Relaxed structures: P63/mmc PtSb(10-10) on Cm AlGa3N4(010) [wurtzite (11-20)]

5 cells of PtSb(10-10) on 2 of AlGa3N4(010), with [0001] along [001]; the film is strained by −0.8% and −1.2% in the plane and +1.1% along its normal. The learned potential PET-MAD placed the film on the substrate, for up to three pairs of terminations. DFT then relaxed up to 6 Å on each side of the interface, with the rest of the substrate held and the rest of the film rigid, and the same atoms of each slab alone.

The interface (24 Al, 72 Ga, 96 N, 40 Pt and 40 Sb atoms), relaxed in r2SCAN+rVV10:
272
Lattice="5.4754 0 0 0.0019 20.5485 0 0 0 46.08" pbc="T T F"
N 0.877 0.645 6.975
N 0.904 5.853 7.017
N 2.712 8.364 7.031
N 0.878 10.92 6.975
N 0.905 16.127 7.017
N 2.713 18.639 7.031
N 2.756 3.216 7.083
N 2.757 13.491 7.083
Ga 1.083 2.449 7.239
Ga 2.538 5.029 7.224
Ga 2.558 10.172 7.227
Ga 1.083 12.723 7.239
Ga 2.539 15.303 7.224
Ga 2.558 20.446 7.227
Al 1.093 7.612 7.258
Al 1.094 17.886 7.258
Ga 5.45 0.002 8.543
Ga 5.462 5.155 8.544
Ga 5.451 10.276 8.543
Ga 5.463 15.429 8.544
N 3.646 0.691 8.584
Al 3.665 2.589 8.576
N 5.436 3.203 8.594
N 3.65 5.781 8.585
Ga 3.67 7.72 8.555
N 0.036 8.324 8.608
N 3.647 10.965 8.584
Al 3.666 12.863 8.576
N 5.436 13.478 8.594
N 3.65 16.055 8.585
Ga 3.671 17.995 8.555
N 0.037 18.598 8.608
Ga 2.737 0.014 10.201
N 0.9 0.633 10.164
Ga 0.919 2.582 10.201
N 2.783 3.173 10.182
Ga 2.731 5.136 10.195
N 0.909 5.814 10.169
Al 0.922 7.716 10.201
N 2.714 8.336 10.177
Ga 2.739 10.288 10.201
N 0.901 10.908 10.164
Ga 0.92 12.856 10.201
N 2.785 13.447 10.182
Ga 2.732 15.41 10.195
N 0.91 16.088 10.169
Al 0.923 17.991 10.201
N 2.715 18.61 10.177
Ga 0 -0.001 11.757
N 3.658 0.689 11.757
Al 3.653 2.587 11.757
N 5.441 3.205 11.757
Ga 0.01 5.158 11.757
N 3.652 5.774 11.757
Ga 3.652 7.718 11.757
N 0.042 8.312 11.757
Ga 0.001 10.273 11.757
N 3.659 10.964 11.757
Al 3.654 12.861 11.757
N 5.442 13.48 11.757
Ga 0.011 15.432 11.757
N 3.653 16.049 11.757
Ga 3.653 17.992 11.757
N 0.042 18.586 11.757
Ga 2.747 0.021 13.338
N 0.914 0.637 13.338
Ga 0.914 2.581 13.338
N 2.779 3.175 13.338
Ga 2.738 5.136 13.338
N 0.921 5.827 13.338
Al 0.916 7.724 13.338
N 2.704 8.342 13.338
Ga 2.748 10.295 13.338
N 0.915 10.912 13.338
Ga 0.915 12.855 13.338
N 2.78 13.449 13.338
Ga 2.739 15.41 13.338
N 0.922 16.101 13.338
Al 0.917 17.998 13.338
N 2.704 18.617 13.338
Ga 0 -0.001 14.919
N 3.658 0.689 14.919
Al 3.653 2.587 14.919
N 5.441 3.205 14.919
Ga 0.01 5.158 14.919
N 3.652 5.774 14.919
Ga 3.652 7.718 14.919
N 0.042 8.312 14.919
Ga 0.001 10.273 14.919
N 3.659 10.964 14.919
Al 3.654 12.861 14.919
N 5.442 13.48 14.919
Ga 0.011 15.432 14.919
N 3.653 16.049 14.919
Ga 3.653 17.992 14.919
N 0.042 18.586 14.919
Ga 2.747 0.021 16.5
N 0.914 0.637 16.5
Ga 0.914 2.581 16.5
N 2.779 3.175 16.5
Ga 2.738 5.136 16.5
N 0.921 5.827 16.5
Al 0.916 7.724 16.5
N 2.704 8.342 16.5
Ga 2.748 10.295 16.5
N 0.915 10.912 16.5
Ga 0.915 12.855 16.5
N 2.78 13.449 16.5
Ga 2.739 15.41 16.5
N 0.922 16.101 16.5
Al 0.917 17.998 16.5
N 2.704 18.617 16.5
Ga 0 -0.001 18.081
N 3.658 0.689 18.081
Al 3.653 2.587 18.081
N 5.441 3.205 18.081
Ga 0.01 5.158 18.081
N 3.652 5.774 18.081
Ga 3.652 7.718 18.081
N 0.042 8.312 18.081
Ga 0.001 10.273 18.081
N 3.659 10.964 18.081
Al 3.654 12.861 18.081
N 5.442 13.48 18.081
Ga 0.011 15.432 18.081
N 3.653 16.049 18.081
Ga 3.653 17.992 18.081
N 0.042 18.586 18.081
Ga 2.743 0.02 19.649
Ga 0.918 12.851 19.638
N 2.77 13.456 19.641
Al 0.918 17.997 19.649
N 0.914 0.643 19.653
Ga 0.917 2.586 19.666
N 2.783 3.179 19.672
Ga 2.742 5.135 19.654
N 0.926 5.824 19.663
Al 0.925 7.726 19.651
N 2.712 8.345 19.657
Ga 2.748 10.296 19.666
N 0.912 10.911 19.671
Ga 2.733 15.416 19.662
N 0.917 16.1 19.663
N 2.707 18.619 19.669
Ga 5.469 0.004 21.221
N 3.654 0.689 21.225
Ga 0.018 5.153 21.242
N 3.665 5.783 21.228
Ga 3.671 7.73 21.227
N 0.053 8.324 21.222
Al 3.653 12.861 21.201
N 5.434 13.487 21.199
Ga 5.463 15.435 21.232
N 3.633 16.054 21.246
N 0.032 18.594 21.216
Al 3.668 2.59 21.253
N 5.462 3.205 21.259
Ga 5.471 10.282 21.26
N 3.65 10.961 21.252
Ga 3.65 17.988 21.257
Ga 0.926 12.864 22.741
Ga 2.738 -0.001 22.781
N 0.904 0.631 22.802
Ga 2.747 5.142 22.787
N 0.93 5.849 22.828
Al 0.937 7.749 22.793
N 2.733 8.35 22.811
N 2.77 13.485 22.753
N 0.889 16.092 22.832
Al 0.909 17.985 22.768
Ga 0.935 2.581 22.873
N 2.798 3.189 22.857
Ga 2.741 10.31 22.872
N 0.911 10.939 22.853
Ga 2.718 15.441 22.861
N 2.696 18.609 22.856
N 3.672 0.707 24.335
N 0.039 8.427 24.31
Al 3.661 12.841 24.273
N 5.428 13.505 24.312
N 5.466 18.57 24.315
Al 3.779 2.579 24.386
N 0.004 3.222 24.417
Ga 0.033 5.112 24.402
N 3.679 5.798 24.384
Ga 3.72 7.741 24.398
Ga 5.383 10.379 24.441
N 3.628 11.024 24.414
Ga 5.339 15.424 24.371
Ga 5.473 20.509 24.399
N 3.581 16.043 24.45
Ga 3.603 17.96 24.509
Sb 2.152 0.535 25.936
Sb 2.346 5.041 25.943
Sb 1.42 13.093 25.886
Sb 1.075 17.496 25.919
Sb 1.624 8.621 25.981
Pt 0.581 10.864 26.948
Pt 3.122 2.775 26.951
Pt 2.986 18.875 26.974
Pt 0.392 2.645 27.056
Pt 3.303 10.864 27.085
Pt 3.106 14.906 27.077
Pt 0.574 6.589 27.237
Pt 0.357 15.17 27.151
Pt 3.363 6.931 27.458
Pt 0.154 19.212 27.622
Sb 4.547 12.963 28.251
Sb 4.298 17.012 28.35
Sb 4.475 0.823 28.362
Sb 4.614 4.659 28.35
Sb 4.677 8.983 28.355
Sb 1.739 2.745 29.439
Sb 1.914 10.986 29.421
Sb 1.804 15.063 29.468
Sb 1.822 6.864 29.633
Sb 1.884 19.204 29.574
Pt 3.18 0.729 30.725
Pt 3.21 4.816 30.722
Pt 0.479 8.93 30.738
Pt 0.452 13.027 30.69
Pt 3.192 13.03 30.738
Pt 0.415 17.18 30.69
Pt 0.446 0.732 30.787
Pt 0.476 4.768 30.791
Pt 3.209 8.976 30.768
Pt 3.143 17.078 30.81
Sb 4.562 2.761 31.975
Sb 4.562 6.871 31.975
Sb 4.563 10.98 31.975
Sb 4.563 15.09 31.975
Sb 4.564 19.2 31.975
Sb 1.824 0.706 33.155
Sb 1.825 4.816 33.155
Sb 1.825 8.925 33.155
Sb 1.826 13.035 33.155
Sb 1.826 17.145 33.155
Pt 0.458 2.761 34.371
Pt 3.189 2.76 34.373
Pt 0.458 6.871 34.371
Pt 3.189 6.87 34.373
Pt 0.458 10.981 34.371
Pt 3.19 10.979 34.373
Pt 0.459 15.091 34.371
Pt 3.19 15.089 34.373
Pt 0.459 19.2 34.371
Pt 3.19 19.199 34.373
Sb 4.56 0.705 35.569
Sb 4.561 4.814 35.569
Sb 4.561 8.924 35.569
Sb 4.561 13.034 35.569
Sb 4.562 17.143 35.569
Sb 1.825 2.759 36.818
Sb 1.825 6.868 36.818
Sb 1.825 10.978 36.818
Sb 1.826 15.088 36.818
Sb 1.826 19.197 36.818
Pt 0.444 0.705 37.904
Pt 3.199 0.7 37.908
Pt 0.444 4.814 37.904
Pt 3.2 4.81 37.908
Pt 0.445 8.924 37.904
Pt 3.2 8.92 37.908
Pt 0.445 13.034 37.904
Pt 3.2 13.029 37.908
Pt 0.446 17.143 37.904
Pt 3.201 17.139 37.908
Sb 4.563 2.759 39.15
Sb 4.563 6.868 39.15
Sb 4.564 10.978 39.15
Sb 4.564 15.088 39.15
Sb 4.564 19.197 39.15

The strained slab of P63/mmc PtSb(10-10) alone (40 Pt and 40 Sb atoms), relaxed in r2SCAN+rVV10:
80
Lattice="5.4754 0 0 0.0019 20.5485 0 0 0 26.88" pbc="T T F"
Sb 1.845 0.7 6.879
Sb 1.845 4.809 6.879
Sb 1.845 8.919 6.879
Sb 1.845 13.029 6.879
Sb 1.846 17.139 6.879
Pt 0.485 2.753 8.104
Pt 3.206 2.755 8.104
Pt 0.485 6.863 8.104
Pt 3.206 6.865 8.104
Pt 0.485 10.973 8.104
Pt 3.206 10.974 8.104
Pt 0.485 15.083 8.104
Pt 3.206 15.084 8.104
Pt 0.486 19.192 8.104
Pt 3.207 19.194 8.104
Sb 4.583 0.7 9.154
Sb 4.583 4.809 9.154
Sb 4.583 8.919 9.154
Sb 4.583 13.029 9.154
Sb 4.583 17.139 9.154
Sb 1.846 2.756 10.444
Sb 1.846 6.866 10.444
Sb 1.846 10.975 10.443
Sb 1.846 15.085 10.443
Sb 1.847 19.195 10.444
Pt 0.471 0.702 11.624
Pt 3.219 0.701 11.626
Pt 0.471 4.811 11.623
Pt 3.219 4.811 11.627
Pt 0.472 8.92 11.624
Pt 3.219 8.921 11.626
Pt 0.472 13.03 11.623
Pt 3.219 13.031 11.627
Pt 0.472 17.14 11.624
Pt 3.22 17.14 11.626
Sb 4.583 2.756 12.852
Sb 4.583 6.866 12.852
Sb 4.584 10.976 12.852
Sb 4.584 15.085 12.852
Sb 4.584 19.195 12.852
Sb 1.845 0.701 14.032
Sb 1.846 4.811 14.032
Sb 1.846 8.921 14.032
Sb 1.846 13.03 14.032
Sb 1.847 17.14 14.032
Pt 0.478 2.757 15.247
Pt 3.21 2.755 15.249
Pt 0.479 6.866 15.247
Pt 3.21 6.865 15.249
Pt 0.479 10.976 15.247
Pt 3.211 10.975 15.249
Pt 0.48 15.086 15.247
Pt 3.211 15.084 15.249
Pt 0.48 19.195 15.247
Pt 3.211 19.194 15.249
Sb 4.581 0.7 16.445
Sb 4.582 4.809 16.445
Sb 4.582 8.919 16.445
Sb 4.582 13.029 16.445
Sb 4.583 17.139 16.445
Sb 1.846 2.754 17.694
Sb 1.846 6.864 17.694
Sb 1.846 10.973 17.694
Sb 1.847 15.083 17.694
Sb 1.847 19.193 17.694
Pt 0.465 0.7 18.78
Pt 3.22 0.696 18.784
Pt 0.465 4.809 18.78
Pt 3.221 4.805 18.784
Pt 0.466 8.919 18.78
Pt 3.221 8.915 18.784
Pt 0.466 13.029 18.78
Pt 3.221 13.025 18.784
Pt 0.467 17.139 18.78
Pt 3.222 17.134 18.784
Sb 4.584 2.754 20.027
Sb 4.584 6.864 20.027
Sb 4.585 10.973 20.027
Sb 4.585 15.083 20.027
Sb 4.585 19.193 20.027
